Relaxed structures: I41md NbAs(001) on Pnma Sr2Sn(100)

9 cells of NbAs(001) on 2 of Sr2Sn(100), with [100] along [001]; the film is strained by +3.3% and −2.7% in the plane and +0.0% along its normal. The learned potential PET-MAD placed the film on the substrate, for up to three pairs of terminations. DFT then relaxed up to 6 Å on each side of the interface, with the rest of the substrate held and the rest of the film rigid, and the same atoms of each slab alone.

The interface (36 As, 36 Nb, 24 Sn and 48 Sr atoms), relaxed in r2SCAN+rVV10:
144
Lattice="0 10.0776 0 -10.7009 0 0 0 0 50.4" pbc="T T F"
Sr -9.361 8.2 7.484
Sr -4.01 8.2 7.484
Sr -9.365 4.123 7.965
Sr -4.014 4.123 7.965
Sn -6.684 6.237 8.751
Sn -1.333 6.237 8.751
Sn -9.36 1.127 9.201
Sn -4.01 1.127 9.201
Sr -6.685 9.497 9.919
Sr -1.334 9.497 9.919
Sr -6.683 3.242 10.892
Sr -1.332 3.242 10.892
Sr -9.356 6.861 11.346
Sr -4.005 6.861 11.346
Sr -9.363 0.743 12.511
Sr -4.013 0.743 12.511
Sn -9.363 3.962 13.308
Sn -4.013 3.962 13.308
Sn -6.688 9 13.289
Sn -1.338 9 13.289
Sr -6.688 5.782 14.086
Sr -1.338 5.782 14.086
Sr -6.688 1.824 15.217
Sr -1.338 1.824 15.217
Sr -9.363 8.253 15.574
Sr -4.013 8.253 15.574
Sr -9.363 4.296 16.705
Sr -4.013 4.296 16.705
Sn -9.363 1.077 17.502
Sn -4.013 1.077 17.502
Sn -6.688 6.116 17.483
Sn -1.338 6.116 17.483
Sr -6.688 9.335 18.28
Sr -1.338 9.335 18.28
Sr -6.688 3.214 19.411
Sr -1.338 3.214 19.411
Sr -9.363 6.863 19.768
Sr -4.013 6.863 19.768
Sr -9.363 0.743 20.899
Sr -4.013 0.743 20.899
Sn -9.363 3.962 21.696
Sn -4.013 3.962 21.696
Sn -6.688 9 21.677
Sn -1.338 9 21.677
Sr -6.688 5.782 22.474
Sr -1.338 5.782 22.474
Sr -6.688 1.824 23.605
Sr -1.338 1.824 23.605
Sr -9.363 8.253 23.962
Sr -4.013 8.253 23.962
Sr -9.363 4.296 25.093
Sr -4.013 4.296 25.093
Sn -9.363 1.077 25.89
Sn -4.013 1.077 25.89
Sn -6.688 6.116 25.871
Sn -1.338 6.116 25.871
Sr -6.897 9.287 27.066
Sr -1.132 9.288 27.065
Sr -6.507 3.073 27.479
Sr -1.52 3.074 27.481
Sr -4.014 6.676 27.951
Sr -9.365 6.214 28.188
Sr -4.018 0.53 29.427
Sn -4.019 3.756 29.87
Sr -6.969 2.381 31.012
Sr -1.073 2.38 31.016
Sr -6.132 5.966 30.96
Sr -1.908 5.966 30.962
Sr -9.372 9.092 30.986
Sn -9.372 5.498 31.536
Sn -6.048 9.171 31.507
Sn -1.995 9.17 31.509
Nb -4.022 4.101 33.149
Nb -4.022 0.615 33.29
Nb -4.022 7.551 33.32
Nb -7.593 7.447 33.518
Nb -0.451 7.447 33.52
Nb -7.569 0.697 33.596
Nb -0.474 0.697 33.598
Nb -7.665 4.113 33.581
Nb -0.379 4.113 33.581
As -5.728 2.433 34.159
As -2.316 2.434 34.16
As -5.74 5.757 34.204
As -2.304 5.757 34.205
As -9.372 2.37 34.347
As -9.372 9.109 34.346
As -5.764 9.112 34.418
As -2.28 9.111 34.418
As -9.372 5.817 34.476
Nb -5.791 0.767 36.302
Nb -2.253 0.767 36.302
Nb -5.8 4.087 36.263
Nb -2.244 4.087 36.263
Nb -5.792 7.409 36.321
Nb -2.252 7.409 36.321
Nb -9.372 0.715 36.357
Nb -9.372 4.071 36.369
Nb -9.372 7.473 36.395
As -7.572 2.411 37.278
As -4.022 2.436 37.26
As -0.471 2.411 37.279
As -4.022 5.733 37.267
As -7.574 5.753 37.29
As -0.47 5.753 37.29
As -7.562 9.136 37.291
As -4.022 9.13 37.285
As -0.482 9.136 37.291
Nb -9.372 2.408 39.208
Nb -5.805 2.408 39.208
Nb -2.239 2.408 39.208
Nb -9.372 5.767 39.208
Nb -5.805 5.767 39.208
Nb -2.239 5.767 39.208
Nb -9.372 9.126 39.208
Nb -5.805 9.126 39.208
Nb -2.239 9.126 39.208
As -7.589 0.727 40.199
As -4.022 0.727 40.199
As -0.455 0.727 40.199
As -7.589 4.087 40.199
As -4.022 4.087 40.199
As -0.455 4.087 40.199
As -7.589 7.446 40.199
As -4.022 7.446 40.199
As -0.455 7.446 40.199
Nb -7.588 2.407 42.22
Nb -4.021 2.407 42.22
Nb -0.454 2.407 42.22
Nb -7.588 5.766 42.22
Nb -4.021 5.766 42.22
Nb -0.454 5.766 42.22
Nb -7.588 9.126 42.22
Nb -4.021 9.126 42.22
Nb -0.454 9.126 42.22
As -9.375 0.729 43.13
As -5.808 0.729 43.13
As -2.241 0.729 43.13
As -9.375 4.088 43.13
As -5.808 4.088 43.13
As -2.241 4.088 43.13
As -9.375 7.447 43.13
As -5.808 7.447 43.13
As -2.241 7.447 43.13

The strained slab of I41md NbAs(001) alone (36 As and 36 Nb atoms), relaxed in r2SCAN+rVV10:
72
Lattice="0 10.0776 0 -10.7009 0 0 0 0 23.04" pbc="T T F"
Nb -4.024 0.725 6.588
Nb -4.024 4.084 6.588
Nb -4.024 7.444 6.588
Nb -7.509 0.725 6.913
Nb -0.54 0.725 6.911
Nb -7.51 4.084 6.915
Nb -0.54 4.084 6.914
Nb -7.511 7.444 6.917
Nb -0.539 7.444 6.915
As -9.375 2.404 7.192
As -9.375 5.763 7.186
As -9.375 9.125 7.19
As -5.681 2.404 7.537
As -2.367 2.404 7.538
As -5.682 5.764 7.536
As -2.367 5.763 7.537
As -5.682 9.123 7.537
As -2.367 9.123 7.538
Nb -9.373 0.725 9.378
Nb -9.373 4.084 9.377
Nb -9.373 7.443 9.376
Nb -5.796 0.725 9.536
Nb -2.248 0.725 9.536
Nb -5.796 4.084 9.536
Nb -2.249 4.084 9.536
Nb -5.796 7.443 9.536
Nb -2.249 7.443 9.536
As -7.61 5.764 10.45
As -0.435 5.764 10.45
As -7.61 2.405 10.45
As -4.023 2.404 10.49
As -0.435 2.405 10.45
As -4.023 5.764 10.49
As -7.61 9.123 10.45
As -4.023 9.123 10.49
As -0.435 9.123 10.45
Nb -9.373 2.405 12.399
Nb -5.806 2.405 12.399
Nb -2.239 2.405 12.399
Nb -9.373 5.764 12.399
Nb -5.806 5.764 12.399
Nb -2.239 5.764 12.399
Nb -9.373 9.123 12.399
Nb -5.806 9.123 12.399
Nb -2.239 9.123 12.399
As -7.589 0.724 13.39
As -4.022 0.724 13.39
As -0.455 0.724 13.39
As -7.589 4.083 13.39
As -4.022 4.083 13.39
As -0.455 4.083 13.39
As -7.589 7.442 13.39
As -4.022 7.442 13.39
As -0.455 7.442 13.39
Nb -7.588 2.404 15.411
Nb -4.021 2.404 15.411
Nb -0.454 2.404 15.411
Nb -7.588 5.763 15.411
Nb -4.021 5.763 15.411
Nb -0.454 5.763 15.411
Nb -7.588 9.122 15.411
Nb -4.021 9.122 15.411
Nb -0.454 9.122 15.411
As -9.375 0.725 16.322
As -5.808 0.725 16.322
As -2.241 0.725 16.322
As -9.375 4.085 16.322
As -5.808 4.085 16.322
As -2.241 4.085 16.322
As -9.375 7.444 16.322
As -5.808 7.444 16.322
As -2.241 7.444 16.322
